Relaxed structures: P-6m2 NbN(10-12) on P-4m2 HgCdTe2(001) [zincblende (100)]

5 cells of NbN(10-12) on 4 of HgCdTe2(001), with [4-2-2-3] along [110]; the film is strained by −0.5% and −1.1% in the plane and +0.4% along its normal. The learned potential PET-MAD placed the film on the substrate, for up to three pairs of terminations. DFT then relaxed up to 6 Å on each side of the interface, with the rest of the substrate held and the rest of the film rigid, and the same atoms of each slab alone.

The interface (16 Cd, 16 Hg, 50 N, 50 Nb and 32 Te atoms), relaxed in r2SCAN+rVV10:
164
Lattice="4.6089 4.6089 0 -9.2178 9.2178 0 0 0 50.4" pbc="T T F"
Hg 0.001 0.001 6.634
Hg -4.608 4.61 6.634
Te 0.002 6.585 6.741
Te -4.607 11.194 6.741
Te -0.002 2.632 6.752
Te -4.611 7.241 6.752
Cd -2.3 6.905 8.442
Cd 2.303 6.905 8.445
Cd -6.909 11.514 8.442
Cd -2.306 11.514 8.445
Te -2.317 4.601 10.076
Te 2.315 4.601 10.077
Te -6.926 9.21 10.076
Te -2.294 9.21 10.077
Hg 0 0 11.724
Hg -4.609 4.609 11.724
Hg 0 4.609 11.724
Hg -4.609 9.218 11.724
Te 0 2.304 13.37
Te -4.609 6.913 13.37
Te 0 6.913 13.37
Te -4.609 11.522 13.37
Cd -2.305 2.304 15.001
Cd 2.304 2.304 15.001
Cd -6.913 6.913 15.001
Cd -2.304 6.913 15.001
Te -2.304 4.609 16.633
Te 2.304 4.609 16.633
Te -6.913 9.218 16.633
Te -2.304 9.218 16.633
Hg 0 0 18.279
Hg -4.609 4.609 18.279
Hg 0 4.609 18.279
Hg -4.609 9.218 18.279
Te 0 2.304 19.925
Te -4.609 6.913 19.925
Te 0 6.913 19.925
Te -4.609 11.522 19.925
Cd -2.305 2.304 21.557
Cd 2.304 2.304 21.557
Cd -6.913 6.913 21.557
Cd -2.304 6.913 21.557
Te -2.304 4.609 23.188
Te 2.304 4.609 23.188
Te -6.913 9.218 23.188
Te -2.304 9.218 23.188
Hg 0 0 24.834
Hg -4.609 4.609 24.834
Hg 0 4.609 24.834
Hg -4.609 9.218 24.834
Te -4.881 11.493 26.354
Te -0.12 2.266 26.549
Te -0.271 6.95 26.513
Te -4.362 6.973 26.513
Cd -6.895 6.945 27.491
Cd 2.063 6.985 28.033
Cd -7.221 11.017 28.305
Cd -3.533 7.516 29.198
Te 3.378 3.987 29.444
Te -1.937 4.874 29.416
Hg -3.88 10.508 29.439
Hg 0.588 5.835 30.201
Te -6.691 8.901 30.22
Te -0.905 9.706 30.495
Nb -2.549 3.247 31.81
Nb -3.273 6.092 31.773
Nb -4.326 8.848 31.796
Nb -5.375 11.552 31.798
Nb 2.899 5.184 31.863
N -0.807 2.352 32.703
N -2.622 7.868 32.74
N -3.603 10.647 32.703
N -4.533 13.395 32.719
N -1.674 5.087 32.762
Nb -6.144 6.699 32.896
Nb 1.205 3.017 33.001
Nb -0.587 8.502 32.975
Nb -7.098 9.492 32.971
Nb 0.303 5.779 33.064
N -4.301 5.77 33.775
N -5.228 8.549 33.785
N -6.163 11.315 33.835
N 2.138 4.85 33.875
N 1.232 7.617 33.869
Nb -0.407 0.927 34.306
Nb -1.333 3.697 34.319
Nb -2.252 6.465 34.326
Nb -3.16 9.233 34.295
Nb -4.089 11.997 34.28
N 0.508 2.773 35.128
N -1.335 8.306 35.133
N -7.792 9.222 35.122
N -2.251 11.073 35.093
N -0.418 5.535 35.159
Nb 2.553 3.449 35.532
Nb -3.905 4.377 35.525
Nb -4.826 7.144 35.498
Nb -5.745 9.905 35.514
Nb 1.63 6.218 35.551
N -2.076 3.449 36.382
N 3.456 5.287 36.379
N -3.008 6.216 36.374
N -3.922 8.977 36.362
N -4.839 11.741 36.365
Nb 0.919 1.369 36.803
Nb -0.004 4.136 36.811
Nb -0.93 6.907 36.812
Nb -7.378 7.824 36.793
Nb -1.85 9.673 36.795
N 1.813 3.207 37.632
N 0.891 5.973 37.632
N -5.561 6.894 37.632
N -0.03 8.738 37.632
N -6.483 9.66 37.632
Nb -1.655 2.052 38.052
Nb 3.876 3.896 38.052
Nb -2.577 4.818 38.052
Nb -3.498 7.583 38.052
Nb -4.42 10.348 38.052
N 0.166 1.123 38.861
N -0.755 3.889 38.861
N -1.677 6.654 38.861
N -2.599 9.419 38.861
N -3.521 12.185 38.861
Nb 1.324 4.581 39.32
Nb -5.128 5.503 39.32
Nb 0.402 7.346 39.32
Nb -6.05 8.268 39.32
Nb -6.972 11.034 39.32
N 3.134 3.649 40.176
N -3.319 4.57 40.176
N 2.212 6.414 40.176
N -4.241 7.336 40.176
N -5.162 10.101 40.176
Nb -0.346 2.489 40.537
Nb -1.268 5.254 40.537
Nb -2.19 8.019 40.537
Nb -8.642 8.941 40.537
Nb -3.112 10.784 40.537
N 1.492 1.564 41.311
N 0.57 4.329 41.311
N -0.352 7.094 41.311
N -6.804 8.016 41.311
N -1.274 9.86 41.311
Nb -2.854 3.191 41.937
Nb 2.676 5.035 41.937
Nb -3.776 5.956 41.937
Nb -4.698 8.722 41.937
Nb -5.62 11.487 41.937
N -1.053 2.258 42.546
N -1.975 5.023 42.546
N -2.897 7.789 42.546
N -3.819 10.554 42.546
N -4.74 13.319 42.546
Nb 0.911 2.912 43.036
Nb -0.011 5.677 43.036
Nb -6.463 6.599 43.036
Nb -0.933 8.443 43.036
Nb -7.385 9.364 43.036
N 1.422 4.619 43.775
N -5.03 5.54 43.775
N 0.501 7.384 43.775
N -5.952 8.306 43.775
N -6.874 11.071 43.775

The strained slab of P-6m2 NbN(10-12) alone (50 N and 50 Nb atoms), relaxed in r2SCAN+rVV10:
100
Lattice="4.6089 4.6089 0 -9.2178 9.2178 0 0 0 25.6" pbc="T T F"
Nb -2.613 3.266 6.84
Nb 2.918 5.109 6.84
Nb -3.534 6.031 6.84
Nb -4.456 8.796 6.84
Nb -5.378 11.562 6.84
N -0.803 2.332 7.68
N -1.724 5.097 7.68
N -2.646 7.862 7.68
N -3.568 10.628 7.68
N -4.49 13.393 7.68
Nb 1.235 3.011 7.947
Nb 0.314 5.777 7.947
Nb -6.139 6.698 7.947
Nb -0.608 8.542 7.947
Nb -7.061 9.464 7.947
N 2.16 4.856 8.812
N -4.293 5.778 8.812
N 1.238 7.622 8.812
N -5.215 8.543 8.812
N -6.136 11.309 8.812
Nb -0.389 0.933 9.273
Nb -1.311 3.699 9.273
Nb -2.233 6.464 9.273
Nb -3.155 9.229 9.273
Nb -4.076 11.995 9.273
N 0.525 2.774 10.094
N -0.397 5.539 10.094
N -1.319 8.305 10.094
N -7.771 9.226 10.094
N -2.24 11.07 10.094
Nb 2.559 3.452 10.503
Nb -3.893 4.374 10.503
Nb 1.638 6.218 10.503
Nb -4.815 7.139 10.503
Nb -5.737 9.905 10.503
N -2.067 3.446 11.349
N 3.463 5.29 11.349
N -2.989 6.212 11.349
N -3.911 8.977 11.349
N -4.832 11.742 11.349
Nb 0.928 1.372 11.777
Nb 0.007 4.138 11.777
Nb -0.915 6.903 11.777
Nb -7.367 7.825 11.777
Nb -1.837 9.668 11.777
N 1.826 3.207 12.607
N 0.904 5.972 12.607
N -5.548 6.894 12.607
N -0.017 8.738 12.607
N -6.47 9.66 12.607
Nb -1.642 2.052 13.027
Nb 3.889 3.896 13.027
Nb -2.563 4.817 13.027
Nb -3.485 7.583 13.027
Nb -4.407 10.348 13.027
N 0.179 1.123 13.836
N -0.742 3.889 13.836
N -1.664 6.654 13.836
N -2.586 9.419 13.836
N -3.508 12.185 13.836
Nb 1.337 4.581 14.295
Nb -5.115 5.503 14.295
Nb 0.415 7.346 14.295
Nb -6.037 8.268 14.295
Nb -6.959 11.034 14.295
N 3.147 3.649 15.151
N -3.306 4.57 15.151
N 2.225 6.414 15.151
N -4.228 7.336 15.151
N -5.149 10.101 15.151
Nb -0.333 2.488 15.512
Nb -1.255 5.254 15.512
Nb -2.177 8.019 15.512
Nb -8.629 8.941 15.512
Nb -3.098 10.784 15.512
N 1.505 1.564 16.286
N 0.583 4.329 16.286
N -0.339 7.094 16.286
N -6.791 8.016 16.286
N -1.261 9.86 16.286
Nb -2.841 3.191 16.912
Nb 2.689 5.035 16.912
Nb -3.763 5.956 16.912
Nb -4.685 8.722 16.912
Nb -5.606 11.487 16.912
N -1.04 2.258 17.521
N -1.962 5.023 17.521
N -2.884 7.788 17.521
N -3.806 10.554 17.521
N -4.727 13.319 17.521
Nb 0.924 2.912 18.011
Nb 0.002 5.677 18.011
Nb -6.45 6.599 18.011
Nb -0.919 8.443 18.011
Nb -7.372 9.364 18.011
N 1.435 4.619 18.75
N -5.017 5.54 18.75
N 0.514 7.384 18.75
N -5.939 8.306 18.75
N -6.861 11.071 18.75

The interface (16 Cd, 16 Hg, 50 N, 50 Nb and 32 Te atoms), relaxed in r2SCAN+rVV10:
164
Lattice="4.6089 4.6089 0 -9.2178 9.2178 0 0 0 50.4" pbc="T T F"
Hg 0.001 0.001 6.687
Hg -4.608 4.61 6.687
Te -0.002 2.632 6.805
Te 0.002 6.585 6.795
Te -4.611 7.241 6.805
Te -4.607 11.194 6.795
Cd -2.3 6.905 8.496
Cd 2.303 6.905 8.498
Cd -6.909 11.514 8.496
Cd -2.306 11.514 8.498
Te -2.317 4.601 10.13
Te 2.315 4.601 10.131
Te -6.926 9.21 10.13
Te -2.294 9.21 10.131
Hg 0 0 11.777
Hg -4.609 4.609 11.777
Hg 0 4.609 11.777
Hg -4.609 9.218 11.777
Te 0 2.304 13.423
Te -4.609 6.913 13.423
Te 0 6.913 13.423
Te -4.609 11.522 13.423
Cd -2.305 2.304 15.055
Cd 2.304 2.304 15.055
Cd -6.913 6.913 15.055
Cd -2.304 6.913 15.055
Te -2.304 4.609 16.687
Te 2.304 4.609 16.687
Te -6.913 9.218 16.687
Te -2.304 9.218 16.687
Hg 0 0 18.333
Hg -4.609 4.609 18.333
Hg 0 4.609 18.333
Hg -4.609 9.218 18.333
Te 0 2.304 19.979
Te -4.609 6.913 19.979
Te 0 6.913 19.979
Te -4.609 11.522 19.979
Cd -2.305 2.304 21.61
Cd 2.304 2.304 21.61
Cd -6.913 6.913 21.61
Cd -2.304 6.913 21.61
Te -2.304 4.609 23.242
Te 2.304 4.609 23.242
Te -6.913 9.218 23.242
Te -2.304 9.218 23.242
Hg 0 0 24.888
Hg -4.609 4.609 24.888
Hg 0 4.609 24.888
Hg -4.609 9.218 24.888
Te -0.108 2.317 26.453
Te -0.245 6.902 26.502
Te -4.305 11.507 26.484
Te -4.617 6.954 26.677
Cd 2.409 2.432 27.652
Cd 2.078 6.895 27.982
Cd -2.387 6.932 28.436
Cd -6.813 7.222 28.5
Te 2.628 4.582 29.361
Te -7.027 9.792 29.834
Te -2.543 4.362 29.938
Te -1.705 9.275 29.87
Hg 0.329 3.492 30.366
Hg -4.325 11.747 30.555
Nb 0.094 8.576 32.083
N 2.13 5.636 32.215
N -0.488 6.842 32.223
N -3.372 7.21 32.211
Nb -1.728 2.74 32.289
N -6.241 8.023 32.258
N -4.402 13.613 32.258
Nb 0.887 1.603 32.422
Nb -2.958 9.066 32.386
Nb -5.578 9.858 32.392
N -1.031 9.809 33.339
N -0.04 3.501 33.422
N -2.818 4.368 33.362
N -6.538 11.684 33.383
N -3.802 10.745 33.467
Nb 3.349 4.586 33.665
Nb 0.621 5.555 33.667
Nb -2.134 6.427 33.665
Nb -4.911 7.318 33.679
Nb -7.692 8.2 33.673
N 0.589 0.841 34.569
N -3.093 8.18 34.611
N -5.86 9.104 34.596
N 2.436 6.351 34.669
N -0.342 7.213 34.753
Nb -4.258 4.685 34.939
Nb 1.287 2.902 34.969
Nb -1.473 3.815 34.966
Nb -2.411 10.237 34.981
Nb -5.196 11.167 34.98
N 3.119 3.792 35.815
N 0.359 4.71 35.823
N -2.423 5.625 35.809
N -5.176 6.533 35.816
N -3.338 12.071 35.827
Nb -0.803 1.231 36.239
Nb -4.5 8.592 36.24
Nb -7.266 9.518 36.233
Nb 1.038 6.752 36.262
Nb -1.732 7.666 36.254
N 1.034 2.134 37.078
N -1.727 3.057 37.081
N 0.108 8.583 37.083
N -2.66 9.506 37.082
N -5.427 10.424 37.08
Nb 1.717 4.188 37.494
Nb -1.048 5.109 37.494
Nb -3.814 6.031 37.494
Nb -6.579 6.953 37.494
Nb -4.736 12.484 37.494
N 3.554 5.094 38.331
N 0.789 6.016 38.331
N -1.976 6.938 38.331
N -4.742 7.859 38.331
N -7.507 8.781 38.331
Nb -0.369 2.541 38.75
Nb -3.134 3.463 38.75
Nb -1.291 8.993 38.75
Nb -4.056 9.915 38.75
Nb -6.822 10.837 38.75
N 1.47 3.449 39.572
N -1.295 4.371 39.572
N -4.06 5.293 39.572
N -2.217 10.823 39.572
N -4.982 11.745 39.572
Nb 2.162 5.524 40.025
Nb -0.604 6.445 40.025
Nb -3.369 7.367 40.025
Nb -6.134 8.289 40.025
Nb -8.9 9.211 40.025
N -0.615 1.8 40.86
N 1.228 7.331 40.86
N -1.537 8.253 40.86
N -4.303 9.175 40.86
N -7.068 10.096 40.86
Nb 2.842 2.955 41.252
Nb 0.077 3.877 41.252
Nb -2.689 4.799 41.252
Nb -5.454 5.721 41.252
Nb -3.61 11.251 41.252
N 1.917 4.786 42.073
N -0.848 5.708 42.073
N -3.613 6.63 42.073
N -6.378 7.551 42.073
N -4.535 13.082 42.073
Nb 0.766 1.332 42.602
Nb -1.999 2.253 42.602
Nb -0.156 7.784 42.602
Nb -2.921 8.706 42.602
Nb -5.686 9.628 42.602
N -0.173 3.123 43.256
N -2.938 4.045 43.256
N -1.095 9.576 43.256
N -3.86 10.498 43.256
N -6.625 11.419 43.256
Nb 3.223 4.074 43.721
Nb 0.457 4.995 43.721
Nb -2.308 5.917 43.721
Nb -5.073 6.839 43.721
Nb -3.23 12.37 43.721

The strained slab of P-6m2 NbN(10-12) alone (50 N and 50 Nb atoms), relaxed in r2SCAN+rVV10:
100
Lattice="4.6089 4.6089 0 -9.2178 9.2178 0 0 0 25.6" pbc="T T F"
N 2.13 5.383 7.02
N -0.636 6.305 7.02
N -3.401 7.226 7.02
N -6.167 8.148 7.02
N -8.932 9.07 7.02
Nb 0.871 1.607 7.34
Nb -1.895 2.528 7.34
Nb -0.051 8.059 7.34
Nb -2.816 8.981 7.34
Nb -5.582 9.902 7.34
N -0.078 3.375 8.292
N -2.843 4.297 8.292
N -1 9.828 8.292
N -3.765 10.749 8.292
N -6.53 11.671 8.292
Nb 3.373 4.506 8.488
Nb 0.607 5.427 8.488
Nb -2.158 6.349 8.488
Nb -4.923 7.271 8.488
Nb -7.689 8.193 8.488
N 0.607 0.82 9.414
N 2.451 6.35 9.414
N -0.315 7.272 9.414
N -3.08 8.194 9.414
N -5.845 9.116 9.414
Nb 1.294 2.882 9.849
Nb -1.471 3.804 9.849
Nb -4.236 4.726 9.849
Nb -2.393 10.257 9.849
Nb -5.158 11.178 9.849
N 3.135 3.793 10.674
N 0.37 4.715 10.674
N -2.395 5.637 10.674
N -5.161 6.559 10.674
N -3.317 12.089 10.674
Nb -0.794 1.224 11.073
Nb 1.05 6.755 11.073
Nb -1.716 7.676 11.073
Nb -4.481 8.598 11.073
Nb -7.247 9.52 11.073
N 1.045 2.133 11.932
N -1.72 3.055 11.932
N 0.123 8.585 11.932
N -2.642 9.507 11.932
N -5.408 10.429 11.932
Nb 1.733 4.197 12.341
Nb -1.032 5.119 12.341
Nb -3.797 6.041 12.341
Nb -6.563 6.963 12.341
Nb -4.719 12.493 12.341
N 3.571 5.104 13.178
N 0.806 6.026 13.178
N -1.96 6.947 13.178
N -4.725 7.869 13.178
N -7.49 8.791 13.178
Nb -0.353 2.551 13.598
Nb -3.118 3.472 13.598
Nb -1.274 9.003 13.598
Nb -4.04 9.925 13.598
Nb -6.805 10.847 13.598
N 1.487 3.459 14.419
N -1.279 4.38 14.419
N -4.044 5.302 14.419
N -2.2 10.833 14.419
N -4.966 11.755 14.419
Nb 2.178 5.533 14.872
Nb -0.587 6.455 14.872
Nb -3.353 7.377 14.872
Nb -6.118 8.299 14.872
Nb -8.883 9.22 14.872
N -0.599 1.81 15.708
N 1.245 7.341 15.708
N -1.521 8.263 15.708
N -4.286 9.184 15.708
N -7.051 10.106 15.708
Nb 2.858 2.965 16.1
Nb 0.093 3.887 16.1
Nb -2.672 4.809 16.1
Nb -5.438 5.73 16.1
Nb -3.594 11.261 16.1
N 1.934 4.796 16.92
N -0.831 5.718 16.92
N -3.597 6.639 16.92
N -6.362 7.561 16.92
N -4.519 13.092 16.92
Nb 0.782 1.341 17.45
Nb -1.983 2.263 17.45
Nb -0.139 7.794 17.45
Nb -2.905 8.716 17.45
Nb -5.67 9.637 17.45
N -0.156 3.133 18.104
N -2.922 4.055 18.104
N -1.078 9.585 18.104
N -3.843 10.507 18.104
N -6.609 11.429 18.104
Nb 3.239 4.083 18.568
Nb 0.474 5.005 18.568
Nb -2.291 5.927 18.568
Nb -5.057 6.849 18.568
Nb -3.213 12.379 18.568
